Relaxed structures from a DFT study of these cases:
- an N dangling bond (backed by two Si) with added H near the interface of Si2N2O on Si(001)
- an N dangling bond (backed by two Si) near the interface of Si2N2O on Si(001)

They can include metastable forms and reference structures, such as a clean host or a free molecule. Learned potentials proposed many of the starting structures, and made any amorphous part.

A periodic cell (H8N50O25Si161, charge +2), relaxed in HSE06:
244
Lattice="11.5491 0 0 0 11.5491 0 -0.0578 0.2343 28.0609" pbc="T T T"
O 7.359 7.478 0.092
N 11.334 0.213 0.162
N 3.518 3.309 0.374
Si 9.512 3.893 0.723
Si 6.558 11.48 0.671
Si 1.387 0.313 0.895
Si 5.115 3.68 0.935
Si 5.902 7.625 0.867
Si 1.363 7.745 0.91
Si 9.711 0.085 0.976
Si 10.475 7.791 1.011
Si 2.093 3.999 1.151
Si 1.891 9.789 2.042
Si 5.823 1.794 2.12
Si 9.62 5.851 2.09
Si 5.966 9.64 2.098
Si 5.588 5.701 2.188
Si 9.529 2.045 2.252
Si 9.755 9.668 2.256
Si 1.673 2.066 2.416
Si 1.92 5.963 2.369
Si 3.894 9.749 3.374
Si 3.808 1.902 3.487
Si 7.637 5.799 3.456
Si 7.628 1.979 3.601
Si 11.468 5.763 3.6
Si 7.782 9.612 3.575
Si 0.087 9.738 3.619
Si 11.357 2.032 3.744
Si 3.825 5.919 3.691
Si 3.821 3.869 4.868
Si 7.652 3.925 4.911
Si 7.669 7.695 4.913
Si 11.518 7.756 4.913
Si 3.854 7.891 4.911
Si 3.815 11.582 4.887
Si 7.685 11.572 4.919
Si 11.498 0.066 5.013
Si 11.46 3.938 5.051
Si 1.909 0.066 6.295
Si 5.737 0.053 6.262
Si 1.912 3.89 6.267
Si 5.718 3.921 6.265
Si 9.525 3.928 6.342
Si 9.588 7.743 6.295
Si 1.907 7.782 6.264
Si 5.751 7.796 6.299
Si 9.564 11.588 6.338
Si 1.891 1.994 7.647
Si 5.719 1.991 7.633
Si 1.913 5.826 7.603
Si 5.705 5.838 7.638
Si 9.555 1.987 7.67
Si 9.562 5.837 7.688
Si 1.873 9.692 7.65
Si 5.736 9.715 7.667
Si 9.554 9.668 7.683
Si 3.788 2.01 9.016
Si 7.629 1.998 9.018
Si 11.504 1.998 8.997
Si -0.014 5.801 8.975
Si 3.786 5.823 9.012
Si 7.622 5.832 9.022
Si 3.796 9.709 9.019
Si 11.505 9.685 9.017
Si 7.633 9.717 9.052
Si 11.523 7.719 10.32
Si 3.777 7.758 10.338
Si 3.758 0.101 10.388
Si 7.625 0.109 10.412
Si 11.497 0.086 10.36
Si 3.769 3.915 10.413
Si 7.626 3.902 10.405
Si 11.515 3.903 10.389
Si 7.61 7.762 10.354
Si 9.581 7.727 11.629
Si 9.589 0.103 11.727
Si 5.671 0.154 11.749
Si 9.581 3.894 11.747
Si 1.868 7.75 11.713
Si 5.681 7.743 11.697
Si 1.83 0.103 11.78
Si 1.85 3.901 11.82
Si 5.691 3.9 11.773
Si 9.575 9.647 12.948
Si 5.595 9.71 12.949
Si 9.54 5.859 13.046
Si 5.691 5.835 13.097
Si 1.874 5.874 13.138
Si 1.768 9.669 13.062
Si 1.877 1.987 13.242
Si 5.675 2.038 13.232
Si 9.638 1.989 13.159
Si 7.582 9.662 14.127
Si 3.705 9.713 14.346
Si 7.635 5.81 14.432
Si 11.429 5.956 14.418
Si 11.377 9.711 14.449
Si 7.701 1.994 14.479
Si 3.815 5.803 14.517
Si 11.515 2.004 14.648
Si 3.766 1.998 14.703
Si 7.353 7.844 15.573
Si 7.611 11.45 15.569
Si 3.664 7.813 15.706
Si 0.085 4.121 15.817
Si 7.784 3.939 15.868
Si 11.289 7.813 15.924
Si 3.761 11.462 15.905
Si 11.439 11.516 15.959
Si 3.828 4.004 16.09
Si 5.812 10.757 16.895
Si 9.088 8.409 16.977
Si 1.785 7.859 17.119
Si 5.516 8.252 17.05
Si 9.362 11.335 17.109
Si 9.793 4.377 17.197
Si 5.915 3.694 17.252
Si 1.849 4.62 17.342
Si 1.826 11.112 17.285
O 9.275 1.192 17.969
N 1.722 6.28 18.05
N 1.893 9.439 17.989
N 9.062 9.821 18.033
N 6.117 2.237 18.289
H 10.032 3.575 18.41
Si 10.102 6.485 18.402
H 7.786 6.842 18.385
O 5.448 7.276 18.409
O 1.509 3.492 18.495
N 8.6 7.441 18.52
N 1.958 0.657 18.628
N 6.38 4.742 18.626
Si 6.176 0.533 18.743
Si 1.76 2.206 19.442
Si 5.54 5.995 19.449
Si 8.873 1.511 19.499
Si 6.689 3.306 19.527
Si 8.368 9.038 19.462
N 11.113 7.056 19.616
N 4.896 11.222 19.619
Si 3.349 0.344 19.728
Si 1.233 6.543 19.714
Si 1.689 9.458 19.7
N 7.548 0.482 19.857
O 6.851 9.382 19.892
N 3.411 2.057 19.96
N 8.277 3.051 19.998
N 4.153 5.154 20.015
O 0.1 9.644 20.031
N 2.154 7.917 20.349
O 10.168 1.19 20.412
N 2.558 10.619 20.611
Si 4.158 3.41 20.674
Si 10.887 8.401 20.731
N 1.385 5.309 20.811
O 6.382 6.523 20.777
Si 5.549 10.018 20.762
N 0.847 2.489 20.945
O 5.751 3.15 20.851
N 9.241 8.726 20.888
Si 3.049 5.467 21.279
N 4.781 8.58 21.42
Si 7.549 0.328 21.584
Si 10.882 2.061 21.593
Si 8.473 3.26 21.724
O 10.085 3.487 21.792
Si 1.385 3.883 21.82
Si 3.135 8.135 21.825
N 3.104 3.872 21.886
N 6.085 11.132 21.989
Si 5.969 7.434 22.095
H 7.728 4.417 22.193
O -0.019 8.142 22.178
Si 2.468 10.779 22.292
N 8.784 10.953 22.289
N 8.094 1.742 22.48
N 3.102 6.589 22.527
Si 8.721 9.275 22.474
N 7.211 8.473 22.727
O 3.671 11.735 22.676
O 1.128 11.434 22.841
N 2.635 9.259 22.994
Si 5.176 0.332 23.223
N 10.792 1.4 23.2
Si 9.191 0.685 23.4
N 5.199 2.042 23.388
N 0.834 4.25 23.441
N 5.426 6.371 23.443
H 6.077 2.532 23.487
H 6.838 8.802 23.617
Si 11.121 8.043 23.759
Si 0.853 1.086 23.897
O 7.978 6.047 23.865
N 9.77 9.112 23.892
N 2.226 2.138 23.958
Si 3.817 5.974 24.007
N 10.551 6.478 23.956
Si 3.896 2.603 24.315
N 3.522 4.317 24.447
Si 11.338 5.079 24.431
Si 6.559 5.958 24.614
Si 1.916 3.691 24.7
Si 2.21 9.342 24.653
Si 9.228 5.918 24.841
N 0.909 8.184 24.832
N 5.422 11.348 24.812
H 1.758 10.671 24.938
N 8.549 11.546 24.879
N 9.898 4.334 25.022
H 5.212 10.408 25.116
O 6.574 4.468 25.241
Si 9.236 10.02 25.271
O 0.59 0.706 25.449
N 3.244 6.795 25.408
O 6.456 7.116 25.756
O 3.457 9.302 25.752
N 0.732 5.487 25.856
Si 1.546 6.957 25.873
N 4.144 2.065 25.974
Si 5.437 0.965 26.072
N 6.884 1.94 26.123
O 8.115 9.167 26.085
N 9.811 1.718 26.302
N 1.656 3.213 26.348
O 8.923 6.66 26.25
O 10.444 10.477 26.259
Si 8.275 0.964 26.358
Si 10.997 0.465 26.538
Si 9.781 3.411 26.452
Si 6.897 3.602 26.605
Si 7.716 7.694 26.603
Si 3.559 7.949 26.664
Si 2.961 2.41 27.162
Si 0.82 4.39 27.268
N 8.392 3.856 27.367
N 1.996 7.653 27.39
O 5.467 11.654 27.457
O 5.805 4.193 27.595
N 10.805 3.968 27.696
O 4.724 8.02 27.738
H 10.011 8.167 27.661
O 2.421 0.993 27.801
N 8.156 0.277 27.991

A periodic cell (H8N50O25Si161, charge +1, net moment 1 μB), relaxed in HSE06:
244
Lattice="11.5491 0 0 0 11.5491 0 -0.0578 0.2343 28.0609" pbc="T T T"
O 7.353 7.489 0.09
N 11.334 0.228 0.16
N 3.515 3.326 0.367
Si 9.512 3.91 0.721
Si 6.555 11.498 0.67
Si 1.387 0.33 0.889
Si 5.111 3.695 0.933
Si 5.894 7.637 0.858
Si 1.367 7.761 0.906
Si 9.712 0.102 0.974
Si 10.481 7.806 1.007
Si 2.091 4.017 1.142
Si 1.898 9.805 2.036
Si 5.827 1.81 2.117
Si 9.629 5.866 2.088
Si 5.969 9.653 2.091
Si 9.538 2.062 2.249
Si 5.591 5.715 2.185
Si 9.763 9.682 2.252
Si 1.68 2.082 2.41
Si 1.928 5.978 2.364
Si 7.647 5.815 3.448
Si 3.902 9.762 3.37
Si 3.814 1.916 3.483
Si 7.638 1.993 3.595
Si 11.48 5.776 3.599
Si 7.789 9.623 3.567
Si 0.097 9.751 3.615
Si 11.368 2.045 3.742
Si 3.832 5.933 3.689
Si 3.831 0.046 4.882
Si 3.837 3.883 4.863
Si 7.673 3.941 4.9
Si 7.685 7.708 4.909
Si 11.535 7.768 4.913
Si 3.869 7.904 4.909
Si 7.702 11.584 4.91
Si 11.516 0.078 5.011
Si 11.481 3.949 5.05
Si 1.929 0.076 6.293
Si 5.758 0.065 6.253
Si 1.934 3.899 6.268
Si 5.742 3.938 6.25
Si 9.545 3.941 6.336
Si 1.926 7.792 6.265
Si 5.77 7.808 6.295
Si 9.606 7.754 6.292
Si 9.582 11.599 6.332
Si 1.923 2.002 7.648
Si 5.755 2.01 7.612
Si 1.94 5.834 7.605
Si 5.733 5.847 7.632
Si 9.58 1.999 7.663
Si 9.586 5.847 7.685
Si 1.899 9.704 7.65
Si 5.762 9.729 7.66
Si 9.577 9.68 7.68
Si -0.019 2.007 8.991
Si 3.84 2.023 9
Si 7.655 2.011 9.01
Si 0.011 5.808 8.974
Si 3.821 5.826 9.009
Si 7.648 5.84 9.021
Si -0.019 9.697 9.014
Si 3.828 9.721 9.015
Si 7.658 9.728 9.049
Si 0.005 7.728 10.314
Si 3.822 7.764 10.328
Si -0.019 0.1 10.356
Si 3.825 0.122 10.373
Si 7.657 0.123 10.404
Si -0.006 3.908 10.389
Si 3.811 3.915 10.411
Si 7.658 3.91 10.405
Si 7.641 7.771 10.351
Si 9.612 7.735 11.625
Si 9.615 0.116 11.719
Si 1.896 0.155 11.735
Si 5.718 7.74 11.702
Si 1.912 7.764 11.691
Si 5.723 0.139 11.769
Si 1.888 3.907 11.81
Si 5.729 3.893 11.782
Si 9.61 3.901 11.751
Si 9.622 9.661 12.935
Si 9.571 5.869 13.046
Si 1.879 9.727 12.977
Si 5.682 9.689 12.984
Si 5.736 5.83 13.102
Si 1.918 5.881 13.113
Si 1.894 2.003 13.25
Si 5.713 2.027 13.245
Si 9.659 1.993 13.166
Si 7.667 9.588 14.187
Si 3.761 9.713 14.338
Si 11.508 9.809 14.317
Si 7.67 5.796 14.447
Si 11.482 5.991 14.386
Si 7.732 1.962 14.507
Si 3.847 5.809 14.505
Si -0.025 2.038 14.671
Si 3.788 1.999 14.702
Si 7.656 11.403 15.591
Si 3.74 7.814 15.708
Si 7.534 7.782 15.691
Si 11.48 7.958 15.724
Si 0.043 4.181 15.827
Si 7.802 3.915 15.881
Si 3.79 11.458 15.904
Si 11.45 11.511 15.941
Si 3.818 4.014 16.082
Si 9.434 8.294 16.927
Si 5.839 10.728 16.891
Si 5.603 8.22 17.043
Si 1.84 7.875 17.095
Si 9.381 11.199 17.148
Si 5.903 3.687 17.237
Si 9.758 4.406 17.253
Si 1.822 4.644 17.33
Si 1.835 11.115 17.267
O 9.3 1.07 17.997
N 1.698 6.306 18.032
N 1.908 9.452 17.982
N 9.115 9.663 18.047
N 6.099 2.223 18.272
H 10.056 3.436 18.321
O 5.41 7.265 18.412
O 1.505 3.505 18.483
Si 9.889 6.515 18.484
H 7.581 6.8 18.483
N 1.947 0.665 18.612
N 6.343 4.725 18.622
Si 6.164 0.521 18.733
N 8.379 7.254 18.903
Si 1.743 2.214 19.426
Si 5.507 5.982 19.446
Si 8.862 1.48 19.493
Si 6.666 3.289 19.513
Si 8.316 8.92 19.471
N 11.05 7.059 19.63
N 4.874 11.226 19.607
Si 3.33 0.35 19.716
Si 1.162 6.56 19.69
Si 1.674 9.464 19.688
N 7.517 0.487 19.865
O 6.824 9.396 19.901
N 3.388 2.059 19.961
N 8.262 3.034 19.973
N 4.113 5.143 19.993
O 0.092 9.655 20.024
N 2.123 7.918 20.338
O 10.142 1.18 20.434
N 2.541 10.629 20.607
Si 4.131 3.418 20.664
Si 10.864 8.415 20.725
O 5.725 3.148 20.84
N 1.353 5.32 20.789
O 6.303 6.501 20.803
Si 5.527 10.025 20.753
N 0.823 2.497 20.933
N 9.234 8.773 20.912
Si 3.013 5.477 21.252
N 4.749 8.597 21.423
Si 7.518 0.34 21.586
Si 10.862 2.069 21.59
Si 8.453 3.268 21.694
O 10.063 3.497 21.783
Si 1.355 3.9 21.797
Si 3.102 8.141 21.808
N 3.072 3.884 21.874
N 6.051 11.144 21.986
H 7.708 4.433 22.146
Si 5.933 7.449 22.094
O -0.028 8.178 22.18
Si 2.442 10.784 22.285
N 8.742 10.973 22.316
N 8.066 1.763 22.478
N 3.082 6.592 22.511
Si 8.698 9.291 22.473
N 7.181 8.486 22.726
O 3.639 11.732 22.708
O 1.101 11.442 22.835
N 2.603 9.262 22.985
Si 5.152 0.336 23.222
N 10.771 1.419 23.204
Si 9.162 0.71 23.4
N 5.179 2.047 23.382
H 6.056 2.543 23.442
N 0.814 4.262 23.433
N 5.401 6.391 23.454
H 6.791 8.839 23.599
Si 11.104 8.066 23.75
Si 0.832 1.096 23.89
O 7.959 6.061 23.862
N 10.538 6.496 23.948
N 9.746 9.127 23.9
N 2.209 2.144 23.956
Si 3.794 5.983 23.991
Si 3.88 2.614 24.304
N 3.504 4.326 24.437
Si 11.323 5.097 24.424
Si 6.542 5.979 24.613
Si 2.195 9.354 24.643
Si 1.899 3.698 24.682
Si 9.214 5.939 24.831
N 0.887 8.205 24.836
N 5.418 11.364 24.815
H 1.758 10.686 24.933
N 8.538 11.571 24.891
N 9.883 4.354 25.02
H 5.205 10.426 25.124
O 6.563 4.489 25.246
Si 9.221 10.04 25.271
O 0.578 0.717 25.445
N 3.222 6.804 25.399
O 3.448 9.309 25.742
O 6.446 7.136 25.758
N 0.71 5.509 25.854
Si 1.527 6.976 25.867
N 4.137 2.082 25.967
Si 5.431 0.986 26.067
N 6.878 1.962 26.131
O 8.101 9.193 26.098
O 8.915 6.684 26.242
N 9.806 1.74 26.313
N 1.648 3.234 26.34
O 10.428 10.495 26.265
Si 8.27 0.985 26.362
Si 9.774 3.433 26.449
Si 10.988 0.48 26.536
Si 6.891 3.625 26.605
Si 7.708 7.715 26.598
Si 3.55 7.956 26.652
Si 2.954 2.43 27.151
Si 0.813 4.412 27.259
N 8.387 3.879 27.37
N 1.989 7.665 27.386
O 5.463 11.676 27.458
O 5.802 4.218 27.597
N 10.801 3.988 27.694
O 4.713 8.027 27.732
H 10.016 8.175 27.657
O 2.416 1.012 27.793
N 8.153 0.296 27.996
